Relaxed structures: R-3c LaAlO3(10-14) on Fm-3m SnTe(110)

2 cells of LaAlO3(10-14) on 3 of SnTe(110), with [20-2-1] along [1-1-2]; the film is strained by +2.7% and +2.6% in the plane and −1.1% along its normal. The learned potential PET-MAD placed the film on the substrate, for up to three pairs of terminations. DFT then relaxed up to 6 Å on each side of the interface, with the rest of the substrate held and the rest of the film rigid, and the same atoms of each slab alone.

The strained slab of R-3c LaAlO3(10-14) alone (28 Al, 28 La and 84 O atoms), relaxed in r2SCAN+rVV10:
140
Lattice="4.4811 6.3372 0 -8.9622 6.3372 0 0 0 32" pbc="T T F"
O -2.725 5.125 7.105
O 2.28 6.338 7.104
O -7.206 8.293 7.105
O -2.201 9.507 7.104
La -0.217 1.016 8
La -4.698 4.184 8.001
La 2.051 4.165 8.001
La -2.431 7.333 8.001
O -2.393 2.549 8.093
O -6.874 5.718 8.093
O -0.258 5.792 8.096
O -4.738 8.96 8.097
Al -1.514 4.29 8.17
Al 1.09 7.202 8.169
Al -5.995 7.458 8.17
Al -3.39 10.372 8.169
O -0.07 3.337 9.094
O -4.551 6.506 9.095
O -0.288 8.247 9.094
O -4.769 11.415 9.093
O -2.34 4.808 9.68
O 1.856 6.597 9.678
O -6.821 7.976 9.679
O -2.625 9.767 9.678
O -0.3 1.056 10.688
La -2.439 2.574 10.725
Al 0.91 2.574 10.712
O 2.117 4.099 10.683
O -4.78 4.224 10.689
La -6.919 5.743 10.726
Al -3.571 5.743 10.712
Al 3.145 5.746 10.711
La -0.22 5.76 10.724
O -2.365 7.268 10.683
La -4.701 8.928 10.723
Al -1.336 8.915 10.711
O -0.285 3.526 11.872
O -4.766 6.695 11.872
O -0.044 8.103 11.873
O -4.525 11.271 11.872
O -2.649 4.976 12.204
O 2.111 6.355 12.202
O -7.13 8.144 12.204
O -2.37 9.524 12.202
La -0.219 0.987 13.361
O -2.319 2.468 13.354
La -4.7 4.155 13.361
Al -1.338 4.155 13.36
La 2.025 4.155 13.36
O -6.8 5.637 13.354
O -0.357 5.84 13.363
Al -5.819 7.323 13.36
La -2.456 7.323 13.36
Al 0.903 7.322 13.36
O -4.838 9.009 13.363
Al -3.578 10.491 13.36
O -0.078 3.405 14.59
O -4.559 6.573 14.59
O -0.217 8.269 14.593
O -4.698 11.438 14.593
O -2.457 4.787 14.77
O 1.882 6.48 14.767
O -6.938 7.956 14.77
O -2.599 9.649 14.767
O -0.361 1.081 16.003
La -2.46 2.565 16.001
Al 0.899 2.563 16
O 2.158 4.046 15.995
O -4.842 4.25 16.003
La -6.941 5.733 16.001
Al -3.582 5.732 16
La -0.224 5.734 16.002
Al 3.139 5.733 16
O -2.323 7.215 15.995
La -4.704 8.902 16.002
Al -1.342 8.902 16
O -0.222 3.51 17.233
O -4.703 6.679 17.233
O -0.082 8.152 17.23
O -4.563 11.32 17.23
O -2.604 4.89 17.407
O 2.02 6.365 17.41
O -7.085 8.059 17.407
O -2.461 9.534 17.41
La -0.228 0.975 18.642
O -2.327 2.456 18.635
La -4.709 4.143 18.642
Al -1.346 4.143 18.641
La 2.017 4.143 18.642
O -6.808 5.625 18.635
O -0.365 5.828 18.644
Al -5.827 7.311 18.641
La -2.464 7.311 18.642
Al 0.895 7.31 18.641
O -4.846 8.997 18.644
Al -3.586 10.479 18.641
O -0.034 3.32 19.79
O -4.515 6.488 19.79
O -0.314 8.277 19.789
O -4.795 11.446 19.789
O -2.4 4.772 20.117
O 1.843 6.526 20.117
O -6.881 7.94 20.117
O -2.638 9.695 20.117
O -0.322 1.03 21.303
La -2.458 2.545 21.272
Al 0.891 2.552 21.283
O 2.102 4.068 21.301
O -4.803 4.199 21.303
La -6.939 5.714 21.272
Al -3.59 5.721 21.283
La -0.241 5.73 21.271
Al 3.135 5.72 21.283
O -2.379 7.237 21.301
La -4.722 8.899 21.271
Al -1.346 8.888 21.283
O -0.333 3.49 22.317
O -4.814 6.659 22.317
O -0.055 8.044 22.316
O -4.536 11.212 22.316
O -2.617 4.947 22.893
O 2.082 6.378 22.898
O -7.098 8.115 22.893
O -2.399 9.546 22.898
Al -1.165 4.012 23.824
Al -5.646 7.18 23.824
Al 0.716 7.433 23.824
Al -3.765 10.601 23.824
O -2.406 2.489 23.896
O -6.887 5.658 23.896
O -0.307 5.755 23.899
O -4.788 8.924 23.899
La -0.262 0.974 23.988
La -4.743 4.142 23.988
La 2.031 4.106 23.989
La -2.45 7.275 23.989
O 0.052 3.176 24.894
O -4.429 6.345 24.894
O -0.475 8.305 24.892
O -4.956 11.473 24.892

The interface (28 Al, 28 La, 84 O, 30 Sn and 30 Te atoms), relaxed in r2SCAN+rVV10:
200
Lattice="4.4811 6.3372 0 -8.9622 6.3372 0 0 0 53.76" pbc="T T F"
Te -6.725 6.263 6.892
Te -2.244 6.263 6.892
Te 2.237 6.263 6.892
Sn -2.241 3.332 6.988
Sn 2.24 3.332 6.988
Sn -2.241 9.669 6.988
Sn -4.478 6.334 8.925
Sn 0.003 6.334 8.925
Sn -4.478 12.671 8.925
Te -0.003 3.12 8.999
Te -4.484 9.457 8.999
Te -0.003 9.457 8.999
Sn -2.24 3.169 11.377
Sn 2.241 3.169 11.377
Te -6.722 6.337 11.377
Te -2.24 6.337 11.377
Te 2.24 6.337 11.377
Sn -2.24 9.506 11.377
Sn 0 0 13.617
Te -4.481 3.169 13.617
Te 0 3.169 13.617
Sn -4.481 6.337 13.617
Sn 0 6.337 13.617
Te -4.481 9.506 13.617
Sn -2.24 3.169 15.858
Sn 2.24 3.169 15.858
Te -6.722 6.337 15.858
Te -2.24 6.337 15.858
Te 2.24 6.337 15.858
Sn -2.24 9.506 15.858
Sn 0 0 18.098
Te -4.481 3.169 18.098
Te 0 3.169 18.098
Sn -4.481 6.337 18.098
Sn 0 6.337 18.098
Te -4.481 9.506 18.098
Sn -2.24 3.169 20.339
Sn 2.241 3.169 20.339
Te -6.722 6.337 20.339
Te -2.24 6.337 20.339
Te 2.24 6.337 20.339
Sn -2.24 9.506 20.339
Sn -4.43 6.244 22.444
Te -4.471 3.196 22.482
Te -0.074 3.186 22.55
Sn 0.134 6.268 22.522
Te -4.501 9.516 22.539
Sn -4.367 12.583 22.556
Te 2.293 6.399 24.81
Sn 2.179 3.183 24.868
Te -6.696 6.402 24.853
Te -2.204 6.417 24.866
Sn -2.154 9.563 24.853
Sn -2.235 3.159 24.967
Sn 0.12 6.178 26.686
Te -4.446 9.436 26.76
Te -0.098 3.324 26.987
Te -4.607 3.309 27.159
Sn -3.892 12.194 27.188
Sn -3.993 6.215 27.255
O -2.447 6.283 28.788
O -7.138 5.089 28.902
O 1.884 8.095 29.085
O -6.657 9.344 29.131
La -2.444 3.921 29.889
La -0.14 7.2 29.906
La -6.949 7.225 30.048
O -2.54 8.822 30.046
La -4.725 10.289 30.016
Al -1.474 10.46 30.004
Al 1.076 3.892 30.131
O -4.655 5.571 30.08
O 1.986 5.603 30.069
Al -3.425 7.107 30.125
O -0.115 2.318 30.188
Al 3.039 7.237 30.155
O -0.351 4.827 31.026
O 4.331 6.208 31.145
O -4.801 7.988 31.14
O -0.12 9.407 31.073
O -2.455 6.523 31.477
O -2.296 11.099 31.494
O 1.964 3.383 31.619
O 2.209 7.897 31.602
O -2.539 4.08 32.623
Al -1.336 5.612 32.629
O -0.087 7.093 32.65
O -7.026 7.246 32.65
La -0.203 2.418 32.7
La -4.671 5.569 32.657
La 2.035 5.599 32.694
Al 0.957 8.736 32.664
Al -5.818 8.783 32.708
La -2.42 8.772 32.657
O -4.552 10.247 32.688
Al -3.529 11.897 32.658
O -0.214 4.691 33.916
O 4.198 6.319 33.941
O -4.71 7.846 33.943
O -0.287 9.494 33.917
O -6.866 4.919 34.021
O -2.336 6.454 34.014
O -2.42 1.771 34.07
O 2.169 3.27 34.079
O -0.052 2.322 35.309
La -2.433 4.01 35.316
Al 0.929 4.009 35.314
O -4.533 5.491 35.309
O 1.91 5.694 35.318
La -6.914 7.178 35.316
Al -3.552 7.178 35.314
La -0.189 7.178 35.315
Al 3.17 7.177 35.314
O -2.571 8.863 35.318
La -4.67 10.347 35.315
Al -1.311 10.345 35.314
O -2.431 1.787 36.547
O 2.189 3.259 36.544
O -6.912 4.955 36.547
O -2.292 6.428 36.544
O -0.19 4.642 36.724
O 4.149 6.335 36.721
O -4.671 7.81 36.724
O -0.332 9.503 36.721
O -0.056 7.069 37.949
O -4.537 10.238 37.949
La -0.193 2.419 37.956
O -2.575 4.104 37.958
La -4.674 5.588 37.956
Al -1.315 5.586 37.955
La 2.044 5.588 37.956
O -7.056 7.273 37.958
Al -5.796 8.755 37.955
La -2.437 8.757 37.956
Al 0.925 8.756 37.955
Al -3.556 11.925 37.955
O -2.296 1.669 39.185
O 2.046 3.365 39.188
O -6.777 4.837 39.185
O -2.435 6.534 39.188
O -0.337 4.744 39.362
O 4.287 6.22 39.365
O -4.817 7.913 39.362
O -0.194 9.389 39.365
O -0.06 2.311 40.59
La -2.442 3.998 40.597
Al 0.921 3.997 40.596
O -4.541 5.479 40.59
O 1.902 5.682 40.599
La -6.923 7.166 40.597
Al -3.56 7.166 40.596
La -0.197 7.166 40.596
Al 3.162 7.165 40.596
O -2.579 8.851 40.599
La -4.678 10.335 40.596
Al -1.319 10.333 40.596
O -0.321 4.729 41.845
O 4.274 6.241 41.846
O -4.802 7.897 41.845
O -0.208 9.41 41.846
O -2.332 1.686 41.975
O 2.066 3.322 41.973
O -6.813 4.855 41.975
O -2.415 6.49 41.973
La -0.199 2.408 43.232
La -4.68 5.577 43.232
Al -1.297 5.567 43.24
La 2.038 5.58 43.233
Al -5.778 8.736 43.24
La -2.443 8.749 43.233
Al 0.905 8.764 43.242
Al -3.576 11.933 43.242
O -2.555 4.088 43.258
O -0.071 7.084 43.251
O -7.036 7.257 43.258
O -4.552 10.252 43.251
O -0.125 4.638 44.325
O 4.117 6.386 44.327
O -4.606 7.806 44.325
O -0.364 9.555 44.327
O -2.465 1.757 44.81
O 2.186 3.225 44.814
O -6.946 4.926 44.81
O -2.295 6.394 44.814
Al 0.737 4.131 45.807
Al 3.355 7.032 45.808
Al -3.744 7.3 45.807
Al -1.126 10.2 45.808
O -0.097 2.366 45.883
La -2.443 4.037 45.942
O -4.578 5.535 45.883
O 1.969 5.66 45.886
La -6.924 7.206 45.942
La -0.155 7.171 45.943
O -2.512 8.829 45.886
La -4.636 10.34 45.943
O -0.493 4.965 46.873
O -4.975 8.133 46.873
O 0.071 9.32 46.875
O -4.41 12.489 46.875

The strained slab of R-3c LaAlO3(10-14) alone (28 Al, 28 La and 84 O atoms), relaxed in r2SCAN+rVV10:
140
Lattice="4.4811 6.3372 0 -8.9622 6.3372 0 0 0 32" pbc="T T F"
O -2.147 6.224 7.077
O 1.778 8.2 7.077
O -6.628 9.393 7.077
O -2.703 11.369 7.077
La -2.469 4.021 7.998
La -6.95 7.19 7.998
La -0.191 7.163 7.998
La -4.671 10.332 7.998
O -0.135 2.377 8.063
Al 1.115 3.89 8.14
O -4.616 5.545 8.064
O 1.961 5.647 8.068
Al -3.367 7.059 8.14
Al 2.973 7.331 8.14
O -2.52 8.816 8.067
Al -1.508 10.5 8.14
O -0.334 4.809 9.128
O 4.324 6.274 9.127
O -4.815 7.979 9.128
O -0.158 9.442 9.127
O -2.269 1.626 9.623
O 1.962 3.381 9.623
O -6.75 4.794 9.623
O -2.519 6.55 9.623
La -0.193 2.443 10.719
O -2.557 4.107 10.688
La -4.675 5.612 10.719
Al -1.34 5.629 10.709
La 2.041 5.615 10.718
O -0.081 7.109 10.681
O -7.038 7.275 10.688
Al -5.821 8.798 10.709
La -2.44 8.784 10.718
Al 0.946 8.764 10.709
O -4.563 10.278 10.681
Al -3.535 11.933 10.709
O -0.219 4.705 11.969
O 4.179 6.341 11.967
O -4.699 7.874 11.969
O -0.302 9.51 11.966
O -2.422 1.786 12.102
O 2.168 3.303 12.1
O -6.903 4.955 12.102
O -2.312 6.472 12.1
O -0.056 2.344 13.353
La -2.438 4.031 13.36
Al 0.925 4.03 13.359
O -4.537 5.513 13.353
O 1.906 5.716 13.362
La -6.919 7.2 13.36
Al -3.556 7.199 13.359
La -0.193 7.199 13.36
Al 3.166 7.198 13.359
O -2.575 8.884 13.362
La -4.674 10.368 13.36
Al -1.315 10.367 13.359
O -2.436 1.808 14.592
O 2.184 3.28 14.589
O -6.917 4.977 14.592
O -2.297 6.449 14.589
O -0.195 4.663 14.769
O 4.144 6.356 14.766
O -4.676 7.832 14.769
O -0.337 9.525 14.766
La -0.198 2.44 16
O -2.579 4.126 16.003
La -4.679 5.609 16
Al -1.319 5.608 16
La 2.039 5.609 16.001
O -0.06 7.091 15.994
O -7.061 7.294 16.003
Al -5.8 8.776 16
La -2.442 8.778 16.001
Al 0.921 8.777 16
O -4.541 10.259 15.994
Al -3.56 11.946 16
O -2.301 1.69 17.23
O 2.041 3.386 17.233
O -6.782 4.859 17.23
O -2.44 6.555 17.233
O -0.341 4.766 17.407
O 4.282 6.241 17.41
O -4.822 7.934 17.407
O -0.199 9.41 17.41
O -0.065 2.332 18.635
La -2.446 4.019 18.642
Al 0.916 4.018 18.64
O -4.546 5.5 18.635
O 1.897 5.704 18.643
La -6.927 7.188 18.642
Al -3.565 7.187 18.64
La -0.202 7.187 18.641
Al 3.157 7.186 18.64
O -2.584 8.872 18.643
La -4.683 10.356 18.641
Al -1.324 10.355 18.64
O -0.326 4.75 19.89
O 4.269 6.263 19.89
O -4.807 7.919 19.89
O -0.212 9.431 19.89
O -2.337 1.708 20.02
O 2.062 3.343 20.018
O -6.818 4.876 20.02
O -2.419 6.512 20.018
La -0.203 2.429 21.277
O -2.559 4.109 21.303
La -4.684 5.598 21.277
Al -1.301 5.588 21.285
La 2.034 5.602 21.277
O -0.076 7.105 21.296
O -7.04 7.278 21.303
Al -5.782 8.757 21.285
La -2.448 8.77 21.277
Al 0.9 8.786 21.286
O -4.557 10.274 21.296
Al -3.581 11.954 21.286
O -0.129 4.659 22.37
O 4.113 6.407 22.372
O -4.61 7.828 22.37
O -0.368 9.576 22.372
O -2.469 1.779 22.855
O 2.182 3.246 22.859
O -6.95 4.947 22.855
O -2.299 6.415 22.859
O -0.102 2.388 23.927
Al 0.732 4.153 23.852
O -4.583 5.556 23.927
O 1.965 5.682 23.93
Al 3.351 7.053 23.853
Al -3.749 7.321 23.852
O -2.516 8.85 23.93
Al -1.13 10.221 23.853
La -2.448 4.059 23.987
La -6.929 7.227 23.987
La -0.16 7.193 23.988
La -4.641 10.361 23.988
O -0.498 4.986 24.918
O -4.979 8.155 24.918
O 0.066 9.342 24.919
O -4.415 12.51 24.919

The interface (28 Al, 28 La, 84 O, 30 Sn and 30 Te atoms), relaxed in r2SCAN+rVV10:
200
Lattice="4.4811 6.3372 0 -8.9622 6.3372 0 0 0 53.76" pbc="T T F"
Te -6.725 6.263 6.739
Te -2.244 6.263 6.739
Te 2.237 6.263 6.739
Sn -2.241 3.332 6.835
Sn 2.24 3.332 6.835
Sn -2.241 9.669 6.835
Te -0.003 3.12 8.846
Sn -4.478 6.334 8.771
Sn 0.003 6.334 8.771
Te -4.484 9.457 8.846
Te -0.003 9.457 8.846
Sn -4.478 12.671 8.771
Sn -2.24 3.169 11.224
Sn 2.241 3.169 11.224
Te -6.722 6.337 11.224
Te -2.24 6.337 11.224
Te 2.24 6.337 11.224
Sn -2.24 9.506 11.224
Sn 0 0 13.464
Te -4.481 3.169 13.464
Te 0 3.169 13.464
Sn -4.481 6.337 13.464
Sn 0 6.337 13.464
Te -4.481 9.506 13.464
Sn -2.24 3.169 15.705
Sn 2.24 3.169 15.705
Te -6.722 6.337 15.705
Te -2.24 6.337 15.705
Te 2.24 6.337 15.705
Sn -2.24 9.506 15.705
Sn 0 0 17.945
Te -4.481 3.169 17.945
Te 0 3.169 17.945
Sn -4.481 6.337 17.945
Sn 0 6.337 17.945
Te -4.481 9.506 17.945
Sn -2.24 3.169 20.186
Sn 2.241 3.169 20.186
Te -6.722 6.337 20.186
Te -2.24 6.337 20.186
Te 2.24 6.337 20.186
Sn -2.24 9.506 20.186
Te 0.104 3.213 22.349
Sn -0.027 6.307 22.282
Te -0.05 9.54 22.335
Sn -8.87 6.292 22.401
Sn -4.593 6.337 22.43
Te -4.515 9.545 22.425
Sn -2.192 3.259 24.625
Te -6.758 6.407 24.597
Sn -2.207 9.593 24.74
Sn 2.191 3.108 24.813
Te 2.179 6.407 24.821
Te -2.257 6.472 24.835
Te -4.297 3.232 26.62
Sn -0.029 6.216 26.733
Te -0.218 3.349 26.808
Sn -4.423 6.1 27.019
Sn 4.184 6.168 27.013
Te -4.357 9.597 27.026
O 3.182 5.829 28.906
O -3.525 5.735 29.002
O -1.161 8.799 29.199
O 1.156 2.361 29.297
La -5.937 9.847 29.939
La -3.661 3.43 30.025
La -1.438 6.67 30.02
O -1.523 1.96 30.146
O -5.999 5.127 30.117
Al -0.126 3.293 30.242
O 0.988 4.924 30.219
La -8.048 6.614 30.195
Al 2.137 6.563 30.199
Al -2.351 9.673 30.239
Al -4.627 6.51 30.279
O -3.497 8.071 30.311
O -1.409 4.367 31.177
O 0.756 7.359 31.229
O -5.895 7.536 31.22
O -3.712 10.507 31.266
O 3.188 5.93 31.517
O -3.773 5.696 31.628
O -1.339 9.178 31.659
O 0.649 2.619 31.756
Al -2.453 4.978 32.74
La 0.887 5.018 32.74
O -1.473 6.671 32.73
La -1.382 1.834 32.818
O -3.413 3.284 32.791
La -5.836 4.991 32.838
O -7.901 6.465 32.773
Al -6.942 8.184 32.788
La -3.587 8.199 32.773
Al -0.243 8.186 32.772
O -5.955 9.839 32.765
Al -4.726 11.33 32.751
O -1.157 4.228 33.946
O -5.646 7.402 33.962
O 3.198 5.893 34.078
O 0.817 7.258 34.067
O -1.264 9.04 34.134
O -3.652 10.436 34.071
O -3.537 5.616 34.216
O 0.967 2.431 34.271
O -1.488 1.922 35.412
La -3.584 3.408 35.419
Al -0.225 3.409 35.418
O 1.037 4.896 35.421
O -5.969 5.091 35.412
La -8.065 6.576 35.419
Al -4.706 6.578 35.418
La -1.345 6.58 35.418
Al 2.015 6.578 35.418
O -3.444 8.064 35.421
La -5.826 9.748 35.418
Al -2.466 9.746 35.418
O -1.352 4.347 36.648
O -5.833 7.515 36.648
O 3.281 5.837 36.651
O -1.2 9.006 36.651
O 0.745 2.565 36.828
O -3.736 5.733 36.828
O 0.895 7.22 36.825
O -3.586 10.388 36.825
La -1.349 1.821 38.059
O -3.448 3.305 38.062
La -5.831 4.989 38.059
Al -2.47 4.987 38.058
La 0.893 4.986 38.06
O -7.929 6.474 38.062
O -1.492 6.669 38.053
Al -6.952 8.156 38.058
La -3.588 8.155 38.06
Al -0.229 8.156 38.058
O -5.973 9.838 38.053
Al -4.71 11.325 38.058
O -1.204 4.247 39.291
O 3.125 5.925 39.288
O -5.685 7.415 39.291
O -1.356 9.094 39.288
O 0.891 2.461 39.465
O -3.59 5.629 39.465
O 0.741 7.311 39.468
O -3.74 10.48 39.468
O -1.496 1.91 40.693
La -3.593 3.396 40.7
Al -0.233 3.397 40.699
O 1.029 4.884 40.702
O -5.977 5.079 40.693
La -8.074 6.564 40.7
Al -4.714 6.566 40.699
La -1.354 6.568 40.7
Al 2.006 6.566 40.699
O -3.452 8.052 40.702
La -5.835 9.736 40.7
Al -2.475 9.734 40.699
O 3.322 5.772 41.858
O -1.159 8.94 41.858
O 0.824 2.502 41.993
O -1.288 4.283 42.029
O -3.657 5.67 41.993
O -5.77 7.452 42.029
O 0.925 7.183 42.159
O -3.556 10.352 42.159
La -1.375 1.853 43.29
O -3.447 3.284 43.337
La -5.857 5.021 43.29
Al -2.492 4.986 43.346
O -7.928 6.452 43.337
Al -0.236 8.149 43.345
Al -6.973 8.154 43.346
Al -4.717 11.317 43.345
La 0.833 4.985 43.362
O -1.471 6.647 43.365
La -3.648 8.153 43.362
O -5.953 9.816 43.365
O 3.057 5.973 44.399
O -1.424 9.142 44.399
O 0.726 2.536 44.487
O -3.755 5.705 44.487
O -1.365 4.298 44.825
O -5.846 7.467 44.825
O 0.715 7.366 44.925
O -3.766 10.534 44.925
Al -0.126 3.272 45.891
O 0.937 4.925 45.914
Al -4.607 6.441 45.891
Al 2.136 6.517 45.861
O -3.545 8.093 45.914
Al -2.345 9.686 45.861
O -1.521 1.936 46.007
La -3.68 3.46 46.012
O -6.002 5.105 46.007
La -8.161 6.629 46.012
La -1.508 6.672 46.083
La -5.989 9.841 46.083
O 3.344 5.662 46.944
O -1.137 8.83 46.944
O 1.079 2.418 47.001
O -3.402 5.586 47.001

The strained slab of R-3c LaAlO3(10-14) alone (28 Al, 28 La and 84 O atoms), relaxed in r2SCAN+rVV10:
140
Lattice="4.4811 6.3372 0 -8.9622 6.3372 0 0 0 32" pbc="T T F"
O 1.079 2.492 7.116
O -3.402 5.661 7.116
O 3.374 5.714 7.059
O -1.107 8.883 7.059
O -1.522 1.994 8.043
La -3.655 3.505 8.036
O -6.004 5.162 8.042
La -8.135 6.674 8.035
La -1.472 6.725 7.96
La -5.954 9.894 7.96
O 0.954 5.013 8.128
O -3.525 8.181 8.129
Al -0.125 3.346 8.188
Al -4.606 6.514 8.189
Al 2.177 6.561 8.16
Al -2.304 9.729 8.16
O -1.404 4.408 9.13
O -5.885 7.577 9.13
O 0.782 7.391 9.211
O -3.699 10.559 9.212
O 3.142 6.012 9.566
O -1.337 9.182 9.566
O 0.678 2.659 9.654
O -3.804 5.826 9.654
O -3.427 3.353 10.713
Al -2.467 5.045 10.709
La 0.872 5.085 10.689
O -7.908 6.522 10.712
O -1.473 6.714 10.675
Al -6.948 8.213 10.709
Al -0.241 8.225 10.708
La -3.609 8.254 10.689
O -5.954 9.883 10.676
Al -4.722 11.394 10.708
La -1.385 1.882 10.766
La -5.867 5.05 10.767
O -1.165 4.278 11.893
O -5.647 7.447 11.893
O 0.819 7.316 12.015
O -3.662 10.485 12.015
O 3.209 5.928 12.06
O -1.272 9.096 12.06
O 0.957 2.485 12.194
O -3.523 5.654 12.194
O -1.494 1.971 13.355
La -3.59 3.457 13.362
Al -0.231 3.458 13.361
O 1.031 4.945 13.364
O -5.975 5.14 13.355
La -8.071 6.625 13.362
Al -4.712 6.627 13.361
La -1.352 6.629 13.361
Al 2.008 6.627 13.361
O -3.45 8.113 13.364
La -5.833 9.797 13.361
Al -2.473 9.796 13.361
O -1.358 4.396 14.591
O 3.275 5.886 14.594
O -5.839 7.564 14.591
O -1.206 9.055 14.594
O 0.739 2.614 14.771
O -3.742 5.782 14.771
O 0.889 7.269 14.768
O -3.592 10.437 14.768
La -1.356 1.87 16.002
O -3.454 3.354 16.005
La -5.837 5.038 16.002
Al -2.477 5.037 16.001
La 0.886 5.035 16.003
O -7.935 6.523 16.005
O -1.498 6.718 15.996
Al -6.958 8.205 16.001
La -3.595 8.204 16.003
Al -0.235 8.205 16.001
O -5.979 9.887 15.996
Al -4.716 11.374 16.001
O -1.21 4.296 17.235
O 3.119 5.974 17.231
O -5.691 7.464 17.235
O -1.362 9.143 17.231
O 0.884 2.51 17.409
O -3.597 5.678 17.409
O 0.735 7.36 17.412
O -3.747 10.529 17.412
O -1.503 1.959 18.636
La -3.599 3.445 18.643
Al -0.239 3.446 18.642
O 1.023 4.933 18.645
O -5.984 5.128 18.636
La -8.08 6.613 18.643
Al -4.721 6.615 18.642
La -1.36 6.617 18.643
Al 2 6.615 18.642
O -3.459 8.101 18.645
La -5.841 9.785 18.643
Al -2.481 9.783 18.642
O 3.316 5.821 19.801
O -1.165 8.989 19.801
O 0.818 2.551 19.936
O -3.663 5.719 19.936
O -1.295 4.332 19.972
O -5.776 7.501 19.972
O 0.918 7.232 20.102
O -3.563 10.401 20.102
La -1.382 1.902 21.233
La -5.863 5.07 21.233
O -3.453 3.333 21.28
Al -2.498 5.035 21.289
La 0.827 5.034 21.305
O -7.934 6.501 21.28
O -1.478 6.697 21.308
Al -6.979 8.203 21.289
La -3.654 8.202 21.305
Al -0.242 8.197 21.288
O -5.959 9.865 21.308
Al -4.723 11.366 21.288
O 3.05 6.022 22.342
O -1.431 9.191 22.342
O 0.719 2.585 22.431
O -3.762 5.754 22.431
O -1.371 4.347 22.768
O -5.853 7.516 22.768
O 0.709 7.415 22.868
O -3.772 10.583 22.868
Al -0.132 3.321 23.834
Al -4.613 6.49 23.834
Al 2.129 6.566 23.805
Al -2.352 9.735 23.805
O -1.528 1.985 23.95
O 0.93 4.974 23.857
O -6.009 5.154 23.95
O -3.551 8.142 23.857
La -3.687 3.509 23.955
La -8.168 6.678 23.955
La -1.514 6.721 24.026
La -5.995 9.89 24.026
O 1.073 2.467 24.944
O -3.408 5.635 24.944
O 3.337 5.711 24.887
O -1.144 8.879 24.887
